Relaxed point defects in BeGeAsP (Cc)

Each is one defect in a periodic cell, named by the atoms that it adds and removes. Nearby atoms may have rearranged, and its site needn't be the most stable one. Unless it was free, the lattice is the bulk crystal's, which may come from another functional.

Os in place of one Ge atom (As12Be12Ge11OsP12, charge -2), loosely relaxed in r2SCAN:
48
Lattice="3.7375 -7.4854 -5.3055 3.7471 -7.4854 5.305 -7.4846 -7.4854 0.0005" pbc="T T T"
As -0.019 -12.028 -3.989
P 0.139 -8.504 -3.989
As 3.684 -8.319 -3.972
P -3.512 -12.274 -3.842
Os 1.934 -4.623 -2.863
Ge 2.009 -12.111 -2.668
Be 1.857 -8.473 -2.661
Ge -1.778 -15.867 -2.631
Be -1.776 -12.24 -2.641
Ge -1.773 -8.383 -2.644
As 1.801 -6.541 -1.476
As 1.802 -14.144 -1.372
P -5.383 -10.386 -1.417
As -1.918 -17.889 -1.302
P -1.716 -13.945 -1.3
P 5.756 -13.93 -1.272
As -1.912 -10.408 -1.319
P 2.023 -10.176 -1.327
P -1.734 -6.449 -1.315
Ge 0.179 -2.841 -0.055
Ge 0.142 -17.875 0.042
Be 3.746 -17.699 -0.017
Ge -3.708 -14.101 -0.032
Be 0.011 -13.987 -0.002
Ge 3.797 -14.024 0.032
Ge 0.111 -10.333 0.013
Be -3.764 -10.247 0.003
Be 3.726 -10.216 0.015
Ge -3.658 -6.586 0.013
Be 0.025 -6.461 -0.037
Be 0.007 -21.448 0.068
As -0.043 -15.805 1.32
P 0.102 -12.267 1.335
As -3.831 -12.063 1.311
P -3.596 -8.524 1.321
As -0.018 -8.294 1.31
P 0.181 -4.765 1.318
As 3.544 -12.008 1.357
P 3.909 -8.529 1.357
Be -1.868 -8.477 2.62
Be -1.838 -16.051 2.67
Be 1.769 -12.232 2.665
Ge -1.816 -12.131 2.65
Ge 1.991 -8.373 2.685
Be 1.882 -4.749 2.672
As -1.939 -14.169 3.99
As 1.823 -10.398 3.983
P -1.706 -10.186 3.956

Os in place of one Ge atom (As12Be12Ge11OsP12), loosely relaxed in r2SCAN:
48
Lattice="3.7375 -7.4854 -5.3055 3.7471 -7.4854 5.305 -7.4846 -7.4854 0.0005" pbc="T T T"
P -3.636 -12.245 -3.955
As -0.072 -12.051 -3.978
P 0.139 -8.519 -3.97
As 3.662 -8.314 -3.965
Ge -1.793 -15.861 -2.64
Be -1.889 -12.252 -2.64
Ge 1.955 -12.123 -2.647
Be 1.853 -8.525 -2.642
Ge -1.788 -8.388 -2.649
Os 2.007 -4.632 -2.641
As 1.809 -6.642 -1.372
As -1.945 -17.888 -1.333
As 1.801 -14.143 -1.331
P -1.733 -13.942 -1.304
P 5.745 -13.946 -1.305
As -1.928 -10.411 -1.327
P -5.471 -10.254 -1.345
P 2.018 -10.215 -1.285
P -1.742 -6.462 -1.319
Be -0.032 -21.48 0.022
Ge 0.085 -17.81 -0.007
Be 3.731 -17.716 0.008
Ge -3.67 -14.072 0.016
Ge 3.818 -14.065 0.017
Be -0.003 -13.979 0.01
Ge 0.089 -10.338 0.021
Be -3.744 -10.231 0.012
Be 3.75 -10.215 0.024
Ge -3.662 -6.587 0.013
Be -0.033 -6.476 0
Ge 0.088 -2.847 0.005
As -0.067 -15.796 1.335
P 0.147 -12.264 1.342
As -3.81 -12.045 1.338
P -3.609 -8.514 1.328
P 3.882 -8.509 1.344
As -0.058 -8.305 1.323
P 0.141 -4.772 1.33
As 3.743 -12.04 1.391
Be -1.877 -15.978 2.654
Be 1.852 -12.231 2.675
Ge -1.786 -12.118 2.665
Be -1.887 -8.474 2.653
Ge 1.957 -8.38 2.666
Be 1.868 -4.759 2.662
As -1.946 -14.143 3.998
As 1.808 -10.405 3.981
P -1.716 -10.188 3.98

Os in place of one Ge atom (As12Be12Ge11OsP12, charge +2), loosely relaxed in r2SCAN:
48
Lattice="3.7375 -7.4854 -5.3055 3.7471 -7.4854 5.305 -7.4846 -7.4854 0.0005" pbc="T T T"
P -3.608 -12.233 -3.982
As -0.079 -12.035 -3.995
P 0.137 -8.523 -3.98
As 3.679 -8.314 -3.964
Ge 1.937 -12.11 -2.659
Be 1.843 -8.534 -2.679
Os 2.035 -4.621 -2.662
Ge -1.786 -15.841 -2.64
Be -1.884 -12.245 -2.625
Ge -1.781 -8.393 -2.65
As 1.828 -14.141 -1.355
As 1.844 -6.592 -1.38
As -1.917 -17.896 -1.347
P -1.704 -13.928 -1.308
As -1.914 -10.413 -1.321
P -5.475 -10.271 -1.341
P 2.036 -10.197 -1.304
P -1.731 -6.464 -1.335
Be -0.03 -21.478 0.011
Ge 0.106 -17.794 -0.027
Be 3.738 -17.709 -0.018
Ge -3.644 -14.057 0.016
Ge 3.828 -14.085 -0.003
Be 0.004 -13.973 0.003
Ge 0.092 -10.332 0.014
Be -3.747 -10.197 0.008
Be 3.733 -10.171 0.004
Ge -3.654 -6.573 0.001
Be -0.055 -6.493 -0.006
Ge 0.074 -2.842 0.005
As -0.042 -15.782 1.321
P 0.192 -12.264 1.314
As -3.799 -12.022 1.343
As 3.837 -12.038 1.338
P -3.601 -8.501 1.326
P 3.895 -8.494 1.331
As -0.035 -8.305 1.311
P 0.155 -4.786 1.297
Be -1.866 -15.971 2.625
Be -1.885 -8.472 2.636
Be 1.837 -12.222 2.684
Ge -1.77 -12.121 2.654
Ge 1.962 -8.381 2.659
Be 1.824 -4.765 2.664
As -1.931 -14.146 3.993
As 1.819 -10.405 3.964
P -1.693 -10.188 3.954
P 2.036 -6.461 3.982

Os in place of one Ge atom (As12Be12Ge11OsP12, charge -4), loosely relaxed in r2SCAN:
48
Lattice="3.7375 -7.4854 -5.3055 3.7471 -7.4854 5.305 -7.4846 -7.4854 0.0005" pbc="T T T"
As -0.04 -11.995 -3.997
P 0.164 -8.483 -4.009
As 3.673 -8.274 -3.991
P -3.514 -12.298 -3.905
Os 1.955 -4.656 -2.85
Be -1.813 -12.234 -2.652
Ge 2.003 -12.123 -2.659
Be 1.877 -8.478 -2.675
Ge -1.782 -15.871 -2.637
Ge -1.761 -8.382 -2.645
As 1.791 -6.581 -1.479
As 1.785 -14.189 -1.393
P -5.366 -10.418 -1.403
P 2.063 -10.152 -1.354
As -1.911 -17.897 -1.296
P -1.701 -13.927 -1.312
P 5.782 -13.893 -1.269
As -1.927 -10.436 -1.329
P -1.72 -6.432 -1.32
Be 0.033 -21.424 0.033
Ge 0.185 -17.868 0.032
Be 3.771 -17.679 -0.027
Ge -3.704 -14.12 -0.035
Be 0.015 -13.99 -0.017
Ge 3.819 -13.986 0.029
Be -3.76 -10.259 0.009
Ge 0.135 -10.335 -0.011
Be 3.726 -10.212 0.018
Ge -3.639 -6.578 0.025
Be 0.03 -6.447 -0.046
Ge 0.214 -2.817 -0.042
As -0.044 -15.783 1.315
P 0.129 -12.284 1.323
As -3.826 -12.065 1.315
P -3.587 -8.534 1.316
As -0.031 -8.278 1.268
P 0.188 -4.76 1.314
As 3.573 -11.998 1.36
P 3.93 -8.553 1.37
Ge -1.783 -12.154 2.645
Be -1.858 -8.502 2.586
Be -1.809 -16.095 2.668
Be 1.788 -12.229 2.662
Ge 1.989 -8.36 2.683
Be 1.888 -4.738 2.668
P -1.659 -10.188 3.928
As -1.899 -14.207 3.968
As 1.844 -10.407 3.982

Os in place of one Ge atom (As12Be12Ge11OsP12, charge -3, atomic moments summing to 0.5 μB), loosely relaxed in r2SCAN:
48
Lattice="3.7375 -7.4854 -5.3055 3.7471 -7.4854 5.305 -7.4846 -7.4854 0.0005" pbc="T T T"
As -0.041 -12.017 -3.987
P 0.144 -8.496 -3.99
As 3.667 -8.297 -3.963
P -3.526 -12.307 -3.88
Os 1.952 -4.637 -2.83
Ge 2.001 -12.128 -2.669
Be 1.858 -8.494 -2.652
Ge -1.789 -15.865 -2.63
Be -1.816 -12.235 -2.644
Ge -1.777 -8.374 -2.648
As 1.786 -6.581 -1.482
As 1.793 -14.169 -1.382
P -5.382 -10.381 -1.393
As -1.916 -17.887 -1.296
P -1.721 -13.936 -1.301
P 5.759 -13.916 -1.269
As -1.926 -10.41 -1.323
P 2.04 -10.187 -1.336
P -1.733 -6.44 -1.313
Be 0.014 -21.447 0.049
Ge 0.156 -17.875 0.049
Be 3.746 -17.691 -0.017
Ge -3.723 -14.11 -0.034
Be 0.008 -13.986 -0.012
Ge 3.8 -14 0.044
Ge 0.118 -10.333 0.001
Be -3.768 -10.24 0.015
Be 3.725 -10.218 0.025
Ge -3.662 -6.58 0.011
Be 0.025 -6.451 -0.041
Ge 0.194 -2.815 -0.045
As -0.051 -15.791 1.316
P 0.116 -12.271 1.329
As -3.833 -12.061 1.316
P -3.6 -8.515 1.328
As -0.024 -8.286 1.294
P 0.18 -4.757 1.316
As 3.578 -12.005 1.379
P 3.915 -8.536 1.367
Ge -1.801 -12.141 2.647
Be -1.867 -8.491 2.606
Be -1.827 -16.067 2.674
Be 1.782 -12.223 2.665
Ge 1.987 -8.365 2.685
Be 1.879 -4.742 2.673
P -1.697 -10.19 3.946
As -1.927 -14.187 3.973
As 1.827 -10.394 3.99

Os in place of one Ge atom (As12Be12Ge11OsP12, charge -1, atomic moments summing to 0.6 μB), loosely relaxed in r2SCAN:
48
Lattice="3.7375 -7.4854 -5.3055 3.7471 -7.4854 5.305 -7.4846 -7.4854 0.0005" pbc="T T T"
As -0.046 -12.04 -3.978
P 0.131 -8.509 -3.977
As 3.665 -8.316 -3.966
P -3.563 -12.257 -3.893
Os 1.976 -4.631 -2.729
Ge -1.791 -15.867 -2.634
Be -1.831 -12.249 -2.631
Ge 1.977 -12.12 -2.648
Be 1.848 -8.499 -2.647
Ge -1.786 -8.388 -2.641
P -5.43 -10.307 -1.365
As 1.806 -6.602 -1.407
As -1.936 -17.888 -1.31
As 1.792 -14.147 -1.347
P -1.735 -13.95 -1.296
P 5.744 -13.936 -1.282
As -1.93 -10.409 -1.317
P 2.014 -10.196 -1.303
P -1.745 -6.456 -1.314
Ge 0.108 -17.844 0.025
Be 3.734 -17.708 0.001
Ge -3.694 -14.085 0.003
Be -0.006 -13.981 0.009
Ge 3.798 -14.042 0.028
Ge 0.091 -10.338 0.016
Be -3.76 -10.233 0.017
Be 3.728 -10.221 0.026
Ge -3.666 -6.587 0.019
Be -0.011 -6.474 -0.014
Ge 0.129 -2.846 -0.016
Be -0.021 -21.458 0.052
As -0.06 -15.799 1.331
P 0.111 -12.263 1.345
As -3.831 -12.052 1.331
P -3.605 -8.517 1.333
As -0.045 -8.305 1.319
P 0.153 -4.772 1.328
As 3.633 -12.032 1.38
P 3.889 -8.519 1.355
Be -1.881 -8.477 2.642
Be -1.863 -16.011 2.668
Be 1.801 -12.232 2.669
Ge -1.814 -12.124 2.662
Ge 1.967 -8.373 2.68
Be 1.867 -4.753 2.674
As -1.949 -14.153 3.999
As 1.813 -10.4 3.986
P -1.719 -10.186 3.974

Os in place of one Ge atom (As12Be12Ge11OsP12, charge +1, atomic moments summing to 0.7 μB), loosely relaxed in r2SCAN:
48
Lattice="3.7375 -7.4854 -5.3055 3.7471 -7.4854 5.305 -7.4846 -7.4854 0.0005" pbc="T T T"
P -3.629 -12.236 -3.97
As -0.084 -12.047 -3.984
P 0.13 -8.526 -3.969
As 3.666 -8.316 -3.958
Be 1.843 -8.536 -2.656
Ge -1.789 -15.859 -2.639
Be -1.891 -12.253 -2.625
Ge 1.939 -12.119 -2.648
Ge -1.79 -8.397 -2.641
Os 2.022 -4.635 -2.638
As 1.825 -6.624 -1.361
As -1.94 -17.891 -1.331
As 1.806 -14.143 -1.336
P -1.723 -13.943 -1.304
As -1.928 -10.415 -1.319
P -5.487 -10.267 -1.336
P 2.023 -10.211 -1.284
P -1.741 -6.465 -1.324
Be -0.037 -21.485 0.022
Ge 0.088 -17.794 -0.015
Be 3.726 -17.717 0.001
Ge -3.649 -14.062 0.025
Ge 3.818 -14.086 0.01
Be -0.002 -13.972 0.01
Ge 0.086 -10.341 0.019
Be -3.747 -10.223 0.015
Be 3.743 -10.195 0.022
Ge -3.661 -6.584 0.012
Be -0.052 -6.487 0.004
Ge 0.066 -2.849 0.016
As -0.06 -15.785 1.334
P 0.161 -12.264 1.338
As -3.816 -12.037 1.349
P -3.608 -8.512 1.329
P 3.88 -8.502 1.346
As -0.051 -8.313 1.32
P 0.14 -4.783 1.323
As 3.787 -12.049 1.379
Be -1.873 -15.976 2.641
Be -1.888 -8.473 2.648
Be 1.843 -12.227 2.686
Ge -1.786 -12.126 2.662
Ge 1.952 -8.377 2.668
Be 1.845 -4.761 2.669
As -1.943 -14.147 4.004
As 1.805 -10.403 3.976
P -1.712 -10.193 3.971
P 2.012 -6.459 4.001
